Relaxed crystal structures

Ti2H5 (P4/mmm), relaxed in r2SCAN:
{"group": "P4/mmm", "cell": {"a": 3.123, "c": 4.466}, "sites": [["Ti", "1a", 0, 0, 0], ["Ti", "1d", 0.5, 0.5, 0.5], ["H", "4i", 0, 0.5, 0.2657], ["H", "1c", 0.5, 0.5, 0]]}

ScMnH8 (P-4), no spin, relaxed in r2SCAN:
{"group": "P-4", "cell": {"a": 3.965, "c": 4.009}, "sites": [["Mn", "1a", 0, 0, 0], ["Sc", "1d", 0.5, 0.5, 0.5], ["H", "4h", 0.2167, 0.1077, 0.304], ["H", "4h", 0.3151, 0.2083, 0.8885]]}

ScMnH8 (I-4), no spin, relaxed in r2SCAN:
{"group": "I-4", "cell": {"a": 4.651, "c": 6.533}, "sites": [["Mn", "2a", 0, 0, 0], ["Sc", "2d", 0, 0.5, 0.75], ["H", "8g", 0.0876, 0.8387, 0.1945], ["H", "8g", 0.2382, 0.2323, 0.0422]]}

ZrCrH8 (I-4), relaxed in r2SCAN:
{"group": "I-4", "cell": {"a": 4.708, "c": 6.655}, "sites": [["Cr", "2a", 0, 0, 0], ["Zr", "2d", 0, 0.5, 0.75], ["H", "8g", 0.1001, 0.8404, 0.2007], ["H", "8g", 0.2533, 0.23, 0.0469]]}

TiCrH4 (P4/mmm), no spin, relaxed in r2SCAN:
{"group": "P4/mmm", "cell": {"a": 2.989, "c": 4.219}, "sites": [["Ti", "1a", 0, 0, 0], ["Cr", "1d", 0.5, 0.5, 0.5], ["H", "4i", 0, 0.5, 0.2743]]}

MgFeBeH6 (I-4), relaxed in r2SCAN:
{"group": "I-4", "cell": {"a": 4.431, "c": 5.874}, "sites": [["Fe", "2a", 0, 0, 0], ["Be", "2c", 0, 0.5, 0.25], ["Mg", "2d", 0, 0.5, 0.75], ["H", "4e", 0, 0, 0.2615], ["H", "8g", 0.1571, 0.3085, 0.0315]]}

ScTcH8 (I-4), no spin, relaxed in r2SCAN:
{"group": "I-4", "cell": {"a": 4.842, "c": 7.082}, "sites": [["Tc", "2a", 0, 0, 0], ["Sc", "2d", 0, 0.5, 0.75], ["H", "8g", 0.1032, 0.8342, 0.1948], ["H", "8g", 0.2614, 0.2228, 0.0515]]}

LiV2H6 (I4/mmm), relaxed in r2SCAN:
{"group": "I4/mmm", "cell": {"a": 3.012, "c": 13.383}, "sites": [["Li", "2a", 0, 0, 0], ["V", "4e", 0, 0, 0.331], ["H", "4d", 0, 0.5, 0.25], ["H", "8g", 0, 0.5, 0.0939]]}

TiV2H6 (I4/mmm), relaxed in PBEsol:
{"group": "I4/mmm", "cell": {"a": 2.984, "c": 12.763}, "sites": [["Ti", "2a", 0, 0, 0], ["V", "4e", 0, 0, 0.3273], ["H", "4d", 0, 0.5, 0.25], ["H", "8g", 0, 0.5, 0.0906]]}
